Relaxed point defects in In4AsP3 (Amm2)

Each is one defect in a periodic cell, named by the atoms that it adds and removes. Nearby atoms may have rearranged, and its site needn't be the most stable one. Unless it was free, the lattice is the bulk crystal's, which may come from another functional.

As in place of one In atom (As7In23P18, charge -1, atomic moments summing to 0.5 μB), loosely relaxed in r2SCAN+rVV10:
48
Lattice="8.391 -4.1958 5.935 8.391 -4.1958 -5.935 8.391 8.3916 0" pbc="T T T"
P 8.287 -2.082 -4.538
P 12.652 -2.075 -4.483
P 12.571 2.132 -4.484
P 16.778 2.123 -4.51
As 10.461 -2.851 -3.567
In 6.247 -2.105 -3.029
In 14.758 -2.107 -3.043
In 10.492 2.032 -2.95
In 14.687 2.148 -3.046
In 18.883 2.201 -3.049
As 10.504 -0.326 -1.799
As 18.87 0.028 -1.562
P 10.494 -4.177 -1.48
P 14.681 -4.163 -1.525
As 6.326 0.029 -1.543
As 14.696 0.02 -1.525
P 10.491 4.191 -1.529
P 14.682 4.216 -1.525
In 8.535 0.005 -0.116
In 12.469 0 -0.123
In 16.765 -4.154 -0.03
In 8.379 -4.149 -0.025
In 12.595 -4.134 -0.022
In 4.232 0.039 -0.003
In 16.794 0.022 0.009
In 20.951 0.025 -0.002
In 8.404 4.211 -0.039
In 12.582 4.202 -0.042
P 12.553 -6.252 1.424
P 4.203 -2.078 1.422
P 8.389 -2.047 1.438
P 12.59 -2.041 1.441
P 8.443 2.083 1.399
P 12.568 2.075 1.395
P 16.769 2.127 1.443
P 16.799 -2.066 1.457
In 6.289 -2.026 2.892
In 10.487 -2.048 2.898
In 14.685 -2.029 2.893
In 14.654 2.049 2.862
In 10.506 2.065 2.899
In 18.864 2.07 2.905
As 10.492 -4.178 4.411
P 10.486 0.011 4.434
P 14.688 0.024 4.422
As 14.637 4.196 4.351
In 12.591 0.029 5.915
In 16.732 4.219 5.899

As in place of one In atom (As7In23P18, charge -3, atomic moments summing to 0.5 μB), loosely relaxed in r2SCAN+rVV10:
48
Lattice="8.391 -4.1958 5.935 8.391 -4.1958 -5.935 8.391 8.3916 0" pbc="T T T"
In 8.708 -4.206 -5.722
P 12.603 2.087 -4.462
P 12.367 -2.091 -4.376
P 16.821 2 -4.441
As 9.765 -2.622 -3.768
In 14.606 -2.08 -3.181
In 6.19 -2.06 -3.002
In 14.707 2.132 -3.006
In 10.548 1.999 -2.885
In 18.918 2.221 -2.942
As 10.571 -0.362 -1.76
P 10.533 -4.05 -1.559
P 14.628 -4.08 -1.594
As 6.384 0.027 -1.46
As 14.72 -0.017 -1.519
As 18.964 0.008 -1.507
P 10.5 4.188 -1.504
P 14.728 4.232 -1.518
In 8.491 -4.175 -0.065
In 16.718 -3.991 -0.129
In 8.624 -0.018 -0.072
In 12.506 0.024 -0.08
In 12.551 -4.194 -0.039
In 16.828 0.03 0.007
In 21.096 -0.01 0.016
In 4.207 4.124 0.039
In 8.401 4.132 -0.019
In 12.619 4.234 -0.025
In 4.266 0.084 0.072
P 16.129 -6.138 0.978
P 8.445 2.038 1.443
P 12.606 2.105 1.422
P 16.717 2.12 1.44
P 4.238 -2.074 1.482
P 8.408 -2.085 1.458
P 12.62 -2.067 1.453
P 16.85 -2.026 1.503
P 20.892 2.089 1.462
In 14.705 -2.06 2.912
In 10.509 -2.042 2.911
In 18.807 2.034 2.88
In 10.53 2.077 2.902
In 14.634 2.093 2.94
In 6.334 -2.067 2.993
As 10.603 -4.215 4.364
P 10.512 0.027 4.436
P 14.682 -0.004 4.438
As 14.869 4.16 4.491

As in place of one P atom (As7In24P17, charge -2), loosely relaxed in r2SCAN+rVV10:
48
Lattice="8.391 -4.1958 5.935 8.391 -4.1958 -5.935 8.391 8.3916 0" pbc="T T T"
P 8.394 -2.101 -4.534
P 12.622 -2.088 -4.527
P 12.559 2.048 -4.471
P 16.788 2.121 -4.539
In 14.741 -2.055 -3.087
In 6.283 -2.027 -3.058
In 10.517 -2.037 -3.08
In 14.7 2.169 -3.088
In 18.858 2.161 -3.057
In 10.463 2.074 -2.988
P 10.491 -4.148 -1.602
P 14.663 -4.129 -1.553
As 14.686 0.051 -1.559
P 10.489 4.208 -1.554
P 14.661 4.24 -1.605
As 18.858 0.043 -1.517
As 6.473 -0.004 -1.432
As 10.34 -0.016 -1.444
In 16.768 4.125 -0.162
In 12.55 -4.177 -0.078
In 16.782 -4.23 -0.099
In 12.54 0.015 -0.086
In 12.592 4.185 -0.075
In 16.753 -0.104 0.023
In 4.302 -0.042 -0.001
In 8.396 4.182 -0.049
In 20.918 -0.026 0.085
In 8.398 -0.478 0.511
P 12.56 -6.25 1.433
P 16.777 -2.187 1.44
P 12.612 -2.075 1.391
P 16.781 2.006 1.39
P 8.415 2.09 1.379
P 12.595 2.1 1.411
P 12.575 6.255 1.45
As 8.4 -3.268 2.234
In 14.677 -2.121 2.928
In 6.239 -2.017 2.922
In 10.548 -1.975 2.859
In 14.699 2.092 2.885
In 18.846 2.111 2.907
In 10.472 2.151 2.855
As 10.608 -4.157 4.437
P 14.701 0.003 4.371
P 10.511 0.072 4.378
As 14.58 4.19 4.471
In 8.409 -4.185 5.857
In 12.613 0.001 5.851

As in place of one P atom (As7In24P17, charge -4), loosely relaxed in r2SCAN+rVV10:
48
Lattice="8.391 -4.1958 5.935 8.391 -4.1958 -5.935 8.391 8.3916 0" pbc="T T T"
In 8.367 -4.139 -5.877
P 16.684 2.007 -4.616
P 12.623 -2.079 -4.537
P 12.571 2.119 -4.506
P 8.476 -2.063 -4.447
In 6.306 -2.266 -3.111
In 14.717 -2.185 -3.087
In 10.449 2.087 -3.07
In 18.804 2.146 -3.098
In 14.683 2.215 -3.011
As 9.185 -4.054 -2.559
In 11.275 -2.533 -2.378
As 6.29 -0.063 -1.571
As 10.494 -0.069 -1.584
As 14.644 -0.011 -1.586
As 18.862 0.013 -1.553
P 10.385 4.168 -1.566
P 14.543 -4.193 -1.52
P 14.714 4.186 -1.425
In 12.536 4.236 -0.188
In 16.617 -4.292 -0.072
In 8.263 4.17 -0.131
In 12.202 -3.959 -0.05
In 8.398 -0.068 -0.02
In 4.182 0.009 -0.023
In 16.732 -0.001 -0.018
In 20.976 0.043 0
In 12.55 0.067 0.017
In 9.286 -4.231 0.075
P 12.591 -6.217 1.379
P 16.749 -2.125 1.392
P 8.409 2.08 1.375
P 16.768 2.097 1.402
P 12.549 2.193 1.411
P 12.545 6.283 1.407
P 8.422 -2.134 1.454
P 12.621 -1.966 1.547
In 18.875 2.02 2.834
In 14.662 2.079 2.834
In 14.713 -2.071 2.926
In 6.274 -2.03 2.865
In 10.488 -2.004 2.944
In 10.482 2.07 2.881
As 10.455 -4.216 4.378
P 14.583 0.022 4.354
P 10.394 0.054 4.444
As 14.679 4.2 4.368
In 12.512 0.021 5.881

As in place of one P atom (As7In24P17, charge -3, atomic moments summing to 0.5 μB), loosely relaxed in r2SCAN+rVV10:
48
Lattice="8.391 -4.1958 5.935 8.391 -4.1958 -5.935 8.391 8.3916 0" pbc="T T T"
P 16.675 1.997 -4.631
P 12.659 -2.083 -4.535
P 12.571 2.13 -4.509
P 8.463 -2.105 -4.443
In 6.263 -2.225 -3.132
In 14.751 -2.185 -3.07
In 10.465 2.097 -3.065
In 18.783 2.169 -3.124
In 14.68 2.205 -3.02
As 9.146 -4.001 -2.577
In 11.209 -2.463 -2.449
As 6.292 -0.059 -1.567
As 10.521 -0.045 -1.556
As 14.651 -0.008 -1.578
As 18.848 0.039 -1.576
P 14.564 -4.192 -1.501
P 10.425 4.163 -1.545
P 14.71 4.206 -1.459
In 12.194 -3.99 -0.153
In 16.663 -4.284 -0.051
In 8.292 4.138 -0.126
In 12.566 4.221 -0.144
In 16.74 -8.356 0.024
In 9.075 -4.209 0.047
In 8.404 -0.085 -0.026
In 4.188 -0.001 -0.016
In 12.577 0.049 0.045
In 16.743 -0.009 -0.02
In 20.942 0.052 -0.008
P 12.546 -6.197 1.358
P 16.76 -2.125 1.406
P 8.43 2.057 1.378
P 16.777 2.081 1.423
P 12.582 2.172 1.429
P 12.552 6.287 1.425
P 8.426 -2.123 1.488
P 12.61 -2.025 1.516
In 14.698 -2.081 2.913
In 6.269 -2.031 2.888
In 18.879 2.017 2.868
In 10.5 2.077 2.88
In 14.681 2.071 2.867
In 10.514 -1.999 2.957
As 10.46 -4.211 4.388
P 14.605 -0.002 4.364
P 10.429 0.06 4.448
As 14.657 4.201 4.376
In 12.538 0.026 5.893

P in place of one In atom (As6In23P19, charge -2), loosely relaxed in r2SCAN+rVV10:
48
Lattice="8.391 -4.1958 5.935 8.391 -4.1958 -5.935 8.391 8.3916 0" pbc="T T T"
P 12.617 2.115 -4.519
P 16.783 2.064 -4.515
P 8.38 -2.212 -4.392
P 12.417 -2.076 -4.3
In 14.664 -2.156 -3.117
In 6.139 -2.124 -3.072
In 18.897 2.134 -3.105
In 14.683 2.117 -3.025
In 10.605 2.075 -2.894
P 9.084 -2.539 -2.387
As 10.599 -0.296 -1.781
P 10.394 -4.13 -1.691
P 14.811 -4.186 -1.498
As 6.329 0.015 -1.548
As 14.757 -0.027 -1.536
As 18.921 0.033 -1.537
P 14.561 4.189 -1.54
P 10.482 4.255 -1.541
In 12.594 -4.011 -0.209
In 8.583 0.006 -0.151
In 12.546 0.155 -0.113
In 8.397 4.171 -0.067
In 16.707 4.199 -0.098
In 16.921 -4.209 0.05
In 0.075 -0.035 -0.01
In 16.83 -0.011 0.028
In 21.024 0.029 0.001
In 4.237 4.103 0.044
In 12.532 4.213 -0.018
In 4.278 0.146 0.075
P 12.501 -6.175 1.313
P 4.242 -2.056 1.423
P 8.432 -2.076 1.388
P 12.635 -1.988 1.379
P 8.428 2.067 1.4
P 16.749 2.118 1.437
P 16.889 -2.083 1.497
P 12.593 2.142 1.483
In 14.715 -2.058 2.855
In 6.355 -2.021 2.882
In 10.531 -2.041 2.855
In 10.485 2.062 2.921
In 14.677 2.066 2.941
In 18.869 2.11 2.865
As 10.575 -4.16 4.401
P 10.564 -0.003 4.415
P 14.685 -0.018 4.418
As 14.746 4.234 4.404

P in place of one In atom (As6In23P19, charge -4), loosely relaxed in r2SCAN+rVV10:
48
Lattice="8.391 -4.1958 5.935 8.391 -4.1958 -5.935 8.391 8.3916 0" pbc="T T T"
P 16.662 3.098 -4.898
P 12.628 2.08 -4.558
P 12.747 -2.191 -4.532
P 8.606 -1.649 -4.052
In 18.599 2.108 -3.398
In 14.884 2.163 -3.253
In 6.143 -2.414 -3.173
In 10.546 2.135 -3.059
In 14.819 -2.282 -3.028
In 10.758 -2.23 -2.981
As 14.705 -0.014 -1.656
As 18.82 0.008 -1.697
P 10.55 -4.335 -1.566
As 6.213 -0.168 -1.646
P 14.775 -4.334 -1.466
As 10.525 -0.037 -1.549
P 14.692 4.076 -1.483
P 10.475 4.159 -1.531
In 20.945 -0.034 -0.163
In 8.335 -0.165 -0.09
In 4.082 -0.067 -0.136
In 16.785 0.025 -0.066
In 4.298 4.144 -0.073
In 16.832 4.143 -0.075
In 12.57 4.17 -0.069
In 12.617 -4.279 -0.039
In 16.931 -4.179 0
In 12.626 -0.047 -0.041
In 8.544 4.457 0.307
P 15.925 -7.399 0.7
P 8.405 1.946 1.329
P 8.406 -2.199 1.449
P 12.624 -2.151 1.44
P 16.819 -2.033 1.424
P 12.556 2.03 1.378
P 20.76 2.029 1.407
P 16.724 2.067 1.44
P 12.572 6.273 1.413
In 10.449 1.967 2.832
In 6.264 -2.251 2.936
In 14.741 -2.106 2.941
In 14.586 1.994 2.907
In 10.518 -2.275 2.969
In 18.771 2.124 3.011
P 10.573 -0.082 4.373
P 14.834 -0.056 4.467
As 14.798 4.04 4.464
As 10.112 -4.238 4.672

P in place of one In atom (As6In23P19, charge -6), loosely relaxed in r2SCAN+rVV10:
48
Lattice="8.391 -4.1958 5.935 8.391 -4.1958 -5.935 8.391 8.3916 0" pbc="T T T"
In 8.8 -4.217 -5.626
P 7.876 -2.103 -4.596
P 12.534 -2.217 -4.489
P 12.593 2.031 -4.437
P 16.908 2.002 -4.328
P 10.785 -3.238 -3.559
In 5.857 -2.245 -3.038
In 14.629 -2.161 -2.984
In 14.728 2.113 -2.991
P 9.198 -1.978 -2.886
In 10.545 2.005 -2.839
In 18.98 2.44 -2.573
P 14.492 -4.189 -1.496
As 6.452 -0.102 -1.533
As 18.913 -0.077 -1.498
P 10.482 4.183 -1.461
P 14.656 4.16 -1.482
As 10.742 -0.185 -1.448
As 14.744 -0.025 -1.428
In 8.89 -3.978 -0.724
In 11.91 -3.992 -0.61
In 16.599 -4.177 -0.077
In 4.364 -0.14 0.002
In 8.602 -0.066 0.05
In 21.033 -0.023 0.032
In 4.155 4.126 0.001
In 8.412 4.189 0.047
In 12.61 4.183 0.033
In 16.868 -0.03 0.14
In 12.668 0.093 0.232
P 20.741 2.186 1.283
P 8.436 -2.194 1.435
P 16.705 2.181 1.371
P 12.69 -2.135 1.478
P 8.378 2.056 1.488
P 12.59 6.225 1.54
P 16.834 -2.169 1.565
P 12.636 2.177 1.654
In 18.751 1.964 2.821
In 6.358 -2.077 2.944
In 10.555 -2.109 2.855
In 14.689 -2.076 2.992
In 10.456 1.967 3.009
In 14.79 2.133 3.026
As 10.621 -4.287 4.372
P 10.453 -0.123 4.49
P 14.691 0 4.519
As 14.904 4.217 4.598

P in place of one In atom (As6In23P19, charge +1, atomic moments summing to 0.5 μB), loosely relaxed in r2SCAN+rVV10:
48
Lattice="8.391 -4.1958 5.935 8.391 -4.1958 -5.935 8.391 8.3916 0" pbc="T T T"
P 8.425 -2.289 -4.586
P 16.804 2.324 -4.647
P 12.61 -2.099 -4.515
P 12.569 2.104 -4.528
In 6.296 -2.195 -3.072
In 10.521 -2.168 -3.055
In 10.478 2.12 -3.056
In 14.675 2.186 -3.094
In 18.897 2.201 -3.08
In 14.701 -2.136 -3.043
As 6.282 -0.032 -1.588
As 10.451 -0.018 -1.563
As 14.689 0.027 -1.579
As 18.877 0.032 -1.603
P 10.495 -4.192 -1.517
P 14.682 -4.199 -1.525
P 10.502 4.183 -1.539
P 14.692 4.186 -1.523
In 16.789 -4.255 -0.082
In 8.395 -4.193 -0.051
In 12.59 4.175 -0.055
In 8.393 4.261 -0.108
P 16.775 -8.36 0.006
In 12.591 -4.185 -0.042
In 4.219 -0.033 0.032
In 8.36 0.032 0
In 12.569 -0.004 -0.027
In 16.789 -0.025 -0.027
In 20.946 0.032 0.003
P 8.385 -2.093 1.433
P 16.778 -2.147 1.407
P 12.585 2.092 1.425
P 16.778 2.092 1.421
P 8.39 2.17 1.414
P 12.557 -6.265 1.457
P 12.568 -2.106 1.453
P 12.628 6.251 1.451
In 6.328 -2.087 2.938
In 10.454 -2.068 2.923
In 14.687 -2.068 2.875
In 14.683 2.039 2.876
In 18.833 2.05 2.916
In 10.484 2.06 2.87
P 10.494 0.006 4.398
P 14.679 -0.008 4.391
As 14.779 4.148 4.494
As 10.359 -4.214 4.55
In 12.59 -0.002 5.871

P in place of one In atom (As6In23P19, charge -1, atomic moments summing to 0.5 μB), loosely relaxed in r2SCAN+rVV10:
48
Lattice="8.391 -4.1958 5.935 8.391 -4.1958 -5.935 8.391 8.3916 0" pbc="T T T"
P 12.607 2.099 -4.533
P 16.77 2.061 -4.524
P 8.412 -2.176 -4.385
P 12.416 -2.083 -4.308
In 14.649 -2.153 -3.115
In 6.167 -2.109 -3.083
In 18.888 2.16 -3.129
In 10.547 2.071 -3.005
In 14.671 2.124 -3.036
P 9.243 -2.312 -2.355
P 10.412 -4.077 -1.692
As 10.578 -0.229 -1.705
P 10.501 4.194 -1.551
P 14.633 4.204 -1.563
P 14.775 -4.2 -1.514
As 6.329 0.009 -1.535
As 14.741 -0.022 -1.55
As 18.915 0.059 -1.55
In 12.597 -4.058 -0.165
In 8.533 0.025 -0.08
In 12.602 0.061 -0.051
In 8.406 4.165 -0.077
In 12.578 4.204 -0.051
In 16.751 4.202 -0.081
In 16.891 -4.201 0.005
In 0.083 -0.032 0
In 16.819 0.006 0.004
In 21.011 0.019 -0.009
In 4.242 4.087 0.034
In 4.269 0.134 0.076
P 12.503 -6.203 1.33
P 4.234 -2.073 1.407
P 8.42 -2.082 1.406
P 12.609 -2.044 1.413
P 8.417 2.089 1.425
P 16.754 2.114 1.436
P 16.833 -2.089 1.454
P 12.589 2.128 1.454
In 10.499 -2.056 2.882
In 14.704 -2.069 2.879
In 6.329 -2.05 2.882
In 10.492 2.075 2.917
In 14.673 2.063 2.929
In 18.863 2.072 2.878
As 10.572 -4.187 4.405
P 10.557 0.001 4.414
P 14.691 -0.019 4.409
As 14.746 4.223 4.416

P in place of one In atom (As6In23P19, charge -3, atomic moments summing to 0.5 μB), loosely relaxed in r2SCAN+rVV10:
48
Lattice="8.391 -4.1958 5.935 8.391 -4.1958 -5.935 8.391 8.3916 0" pbc="T T T"
P 16.715 2.83 -4.92
P 12.643 2.085 -4.553
P 12.638 -2.142 -4.51
P 8.415 -1.945 -4.381
In 18.671 1.974 -3.377
In 14.861 2.203 -3.222
In 14.75 -2.186 -3.058
In 10.555 2.117 -3.086
In 6.191 -2.16 -3.021
In 10.568 -2.247 -3.029
P 10.519 -4.369 -1.616
As 10.48 -0.052 -1.58
As 14.708 0.034 -1.631
As 18.883 -0.02 -1.606
P 10.538 4.142 -1.558
P 14.719 -4.253 -1.534
As 6.218 -0.021 -1.512
P 14.729 4.152 -1.523
In 12.584 -4.243 -0.079
In 16.853 -4.194 -0.095
In 4.029 -0.043 -0.069
In 20.991 0.027 -0.052
In 12.623 4.141 -0.075
In 16.842 4.124 -0.078
In 8.369 -0.1 -0.011
In 12.591 -0.036 -0.047
In 16.798 -0.026 -0.047
In 8.647 4.393 0.254
P 15.625 -7.775 0.709
P 8.461 -2.192 1.43
P 12.627 -2.141 1.433
P 16.821 -2.117 1.412
P 8.423 2.004 1.393
P 12.602 2.035 1.422
P 16.787 2.045 1.436
P 12.608 6.248 1.394
P 20.859 2.117 1.465
In 6.308 -2.129 2.86
In 14.743 -2.064 2.926
In 10.489 1.985 2.881
In 14.69 1.997 2.923
In 10.539 -2.276 2.988
In 18.822 2.133 3.018
P 10.576 -0.082 4.384
As 14.794 4.172 4.424
P 14.867 -0.039 4.49
As 10.083 -4.252 4.691
In 12.692 -0.034 5.859

P in place of one In atom (As6In23P19, charge -5, atomic moments summing to 0.6 μB), loosely relaxed in r2SCAN+rVV10:
48
Lattice="8.391 -4.1958 5.935 8.391 -4.1958 -5.935 8.391 8.3916 0" pbc="T T T"
In 12.524 -0.083 -5.911
In 8.712 -4.252 -5.735
P 7.95 -2.173 -4.524
P 12.586 -2.226 -4.444
P 12.575 2.042 -4.448
P 16.832 2 -4.393
P 10.859 -3.311 -3.558
In 5.874 -2.225 -3.053
In 14.69 -2.17 -2.959
In 14.691 2.121 -2.99
P 9.276 -2.107 -2.806
In 10.537 2.023 -2.848
In 18.827 2.431 -2.678
P 14.501 -4.214 -1.479
As 10.751 -0.177 -1.478
As 6.447 -0.098 -1.537
As 18.93 -0.033 -1.512
P 10.486 4.203 -1.474
P 14.661 4.181 -1.485
As 14.761 -0.018 -1.433
In 8.89 -4.07 -0.681
In 11.937 -3.844 -0.526
In 16.584 -4.212 0.002
In 4.367 -0.137 0.018
In 8.612 -0.09 0.023
In 21.032 -0.013 0.035
In 8.406 4.156 0.027
In 12.608 4.19 0.041
In 16.882 -0.012 0.124
In 12.672 0.123 0.201
P 12.374 -6.179 1.259
P 8.446 -2.218 1.412
P 16.722 2.193 1.366
P 12.667 -2.07 1.511
P 8.411 2.031 1.481
P 16.82 -2.146 1.558
P 12.639 2.182 1.65
P 12.563 6.228 1.561
In 18.781 1.997 2.811
In 6.358 -2.082 2.919
In 10.527 -2.083 2.883
In 14.688 -2.071 2.995
In 10.472 1.987 3.016
In 14.79 2.116 3.015
As 10.634 -4.267 4.379
P 10.404 -0.098 4.523
P 14.672 -0.007 4.521
As 14.87 4.219 4.561

P in place of one As atom (As5In24P19, charge -2), loosely relaxed in r2SCAN+rVV10:
48
Lattice="8.391 -4.1958 5.935 8.391 -4.1958 -5.935 8.391 8.3916 0" pbc="T T T"
P 8.387 -2.057 -4.542
P 12.595 -2.05 -4.546
P 12.561 2.115 -4.503
P 16.673 2.08 -4.427
In 10.491 -2.16 -3.079
In 6.272 -2.121 -3.077
In 14.698 -2.129 -3.073
In 18.89 2.133 -3.141
In 10.464 2.063 -3.033
In 14.619 2.114 -2.983
P 10.487 -4.215 -1.569
P 14.716 -4.19 -1.561
As 6.272 0.024 -1.575
As 18.896 0.011 -1.575
P 10.482 4.136 -1.603
As 10.459 -0.058 -1.531
As 14.663 -0.023 -1.505
P 14.645 4.228 -1.538
P 10.493 7.164 -0.658
In 8.372 -4.11 -0.081
In 12.612 -4.115 -0.1
In 16.834 -4.139 -0.107
In 4.149 0.046 -0.068
In 8.42 4.245 -0.072
In 12.529 4.266 -0.055
In 0.043 0.005 0.002
In 8.351 -0.038 0.037
In 12.552 -0.021 0.036
In 20.961 0.041 0.016
In 16.815 0.05 -0.014
P 12.557 -6.218 1.409
P 16.79 -2.072 1.399
P 8.404 2.122 1.405
P 12.582 2.135 1.414
P 16.789 2.172 1.413
P 4.304 -2.074 1.473
P 8.496 -2.107 1.488
P 12.535 -2.101 1.456
In 14.665 -2.044 2.817
In 6.38 -2.094 2.887
In 10.489 2.005 2.907
In 14.684 2.075 2.883
In 18.869 2.165 2.909
In 10.532 -2.605 3.248
P 10.506 -0.083 4.346
P 14.696 0.004 4.378
As 14.706 4.188 4.44
In 12.564 0.061 5.831

P in place of one As atom (As5In24P19, charge -4), loosely relaxed in r2SCAN+rVV10:
48
Lattice="8.391 -4.1958 5.935 8.391 -4.1958 -5.935 8.391 8.3916 0" pbc="T T T"
P 8.404 -2.01 -4.486
P 12.61 -2.046 -4.519
P 12.417 2.106 -4.544
P 16.496 2.155 -4.517
In 18.876 2.31 -3.459
In 6.266 -2.175 -3.101
In 14.706 -2.154 -3.055
In 14.487 2.071 -3.059
In 10.505 -2.143 -3.043
In 10.384 2.21 -2.984
As 18.888 0.176 -1.719
P 10.497 -4.234 -1.595
As 6.312 -0.018 -1.577
P 14.636 4.164 -1.58
P 10.462 4.328 -1.594
P 14.735 -4.223 -1.531
As 10.475 0.007 -1.543
As 14.599 -0.045 -1.504
P 10.612 7.093 -0.231
In 12.602 -4.202 -0.066
In 16.868 -4.13 -0.087
In 20.951 0.015 -0.085
In 16.819 0.064 -0.11
In 16.749 4.173 -0.111
In 8.374 4.276 -0.065
In 12.546 4.275 -0.067
In 8.392 -0.07 0.049
In 12.515 -0.092 0.103
In 4.303 -0.02 0.08
P 8.541 -2.189 1.445
P 16.758 -2.038 1.372
P 8.397 2.116 1.402
P 12.543 2.119 1.404
P 16.792 2.094 1.402
P 20.956 2.076 1.404
P 12.452 -2.19 1.537
P 4.54 -2.171 1.556
In 14.638 -2.075 2.808
In 14.675 2.024 2.802
In 10.478 2.084 2.941
In 6.543 -2.196 3
In 18.888 2.632 3.006
In 10.355 -2.744 3.339
P 10.485 -0.082 4.289
P 14.662 -0.027 4.354
As 14.779 4.052 4.468
In 8.638 -3.983 5.782
In 12.521 0.048 5.802

P in place of one As atom (As5In24P19, charge -3, atomic moments summing to 0.5 μB), loosely relaxed in r2SCAN+rVV10:
48
Lattice="8.391 -4.1958 5.935 8.391 -4.1958 -5.935 8.391 8.3916 0" pbc="T T T"
P 8.391 -2.05 -4.522
P 12.61 -2.041 -4.515
P 12.496 2.105 -4.521
P 16.584 2.061 -4.439
In 18.89 2.192 -3.295
In 10.496 -2.159 -3.067
In 6.273 -2.141 -3.084
In 14.713 -2.136 -3.06
In 10.429 2.149 -3.002
In 14.544 2.091 -3.001
P 10.492 -4.234 -1.588
P 14.728 -4.211 -1.555
As 6.292 0.011 -1.571
As 18.897 0.076 -1.634
P 14.639 4.202 -1.556
P 10.47 4.28 -1.641
As 10.467 -0.026 -1.545
As 14.649 -0.035 -1.494
P 10.536 7.145 -0.416
In 8.367 -4.169 -0.095
In 12.613 -4.167 -0.095
In 16.851 -4.152 -0.109
In 8.413 4.239 -0.093
In 12.519 4.272 -0.079
In 8.376 -0.05 0.042
In 0.06 0.023 0.012
In 4.21 0.041 -0.001
In 20.949 0.042 -0.003
In 16.828 0.061 -0.038
In 12.539 -0.036 0.054
P 12.557 -6.249 1.43
P 16.785 -2.07 1.38
P 8.409 2.117 1.405
P 12.549 2.137 1.408
P 16.785 2.143 1.429
P 4.416 -2.112 1.497
P 8.523 -2.147 1.458
P 12.531 -2.134 1.456
In 14.663 -2.056 2.808
In 14.665 2.053 2.845
In 6.46 -2.141 2.925
In 10.481 2.02 2.935
In 18.866 2.554 2.972
In 10.508 -2.708 3.2
P 10.498 -0.135 4.307
P 14.675 -0.01 4.367
As 14.721 4.135 4.452
In 12.538 0.046 5.816

P in place of one In atom (As12In47P37, charge +2), relaxed in r2SCAN+rVV10:
96
Lattice="0 8.3916 -11.8701 0 8.3916 11.8701 12.5864 8.3916 0" pbc="T T T"
P 0 8.391 -11.865
P 4.215 10.506 -10.43
P 8.374 14.665 -10.428
In 2.129 10.384 -8.997
In 10.459 14.786 -8.993
As 2.069 12.556 -7.529
As 10.518 12.614 -7.527
P 2.099 8.391 -7.433
As 6.294 12.585 -7.422
P 10.49 16.782 -7.433
In 0.001 8.39 -5.957
In 4.215 8.392 -5.966
In 8.373 16.78 -5.966
In 0.001 4.216 -5.948
In 0.002 12.563 -5.948
In 4.154 12.581 -5.929
In 8.433 12.59 -5.928
P -0.001 6.294 -4.484
P 4.201 6.298 -4.486
P 0.004 10.485 -4.484
P 4.203 10.486 -4.486
P 8.453 10.468 -4.473
P 4.135 14.702 -4.473
P 8.385 14.686 -4.487
P 8.388 18.873 -4.486
In 6.319 10.537 -3.053
In 6.269 14.634 -3.053
In 2.102 6.274 -3.034
In 2.105 10.505 -3.032
In 10.552 10.553 -3.012
In 2.037 14.617 -3.01
In 10.483 14.667 -3.034
In 10.487 18.897 -3.033
As 6.379 8.391 -1.56
As 6.21 16.781 -1.561
P 2.115 4.205 -1.52
As 2.131 8.389 -1.507
P 2.115 12.573 -1.517
P 6.294 12.585 -1.537
P 10.472 12.598 -1.519
As 10.458 16.782 -1.508
P 10.474 20.966 -1.519
As 10.675 8.388 -1.379
As 1.914 16.784 -1.378
In 0.001 4.17 -0.109
In 0.001 12.614 -0.106
In 4.217 4.207 -0.048
In 0.001 8.391 -0.005
In 4.262 8.387 0.002
In 4.217 12.566 -0.044
In 8.371 12.606 -0.045
In 8.327 16.784 0.001
In 8.372 20.965 -0.047
In 8.407 8.398 0.073
In 4.182 16.773 0.072
P 0.002 1.848 1.277
P -0.001 14.928 1.284
P 0.001 6.245 1.423
P 4.216 6.288 1.441
P 0 10.536 1.423
P 4.213 10.487 1.442
P 8.374 10.516 1.447
P 4.214 14.657 1.448
P 8.375 14.684 1.443
P 8.373 18.884 1.44
In 2.103 6.329 2.875
In 6.287 6.322 2.933
In 2.101 10.448 2.877
In 10.464 10.384 2.875
In 6.283 10.458 2.935
In 6.305 14.713 2.935
In 10.488 14.723 2.877
In 2.125 14.786 2.877
In 6.302 18.848 2.932
In 10.485 18.841 2.876
As 2.071 12.613 4.343
As 10.519 12.557 4.342
P 2.098 8.387 4.389
P 6.284 8.39 4.428
P 6.305 16.782 4.428
P 10.49 16.783 4.389
As 6.294 12.585 4.45
In 0.001 8.389 5.851
In 4.175 8.389 5.888
In 4.155 12.594 5.943
In 8.434 12.577 5.942
In 8.414 16.781 5.888
P 0.002 6.297 7.344
P 0 10.481 7.344
P 4.139 10.471 7.396
P 8.45 14.7 7.396
In 6.273 10.535 8.817
In 6.317 14.636 8.818
In 2.04 10.556 8.852
In 10.549 14.614 8.853
P 6.295 12.585 10.331
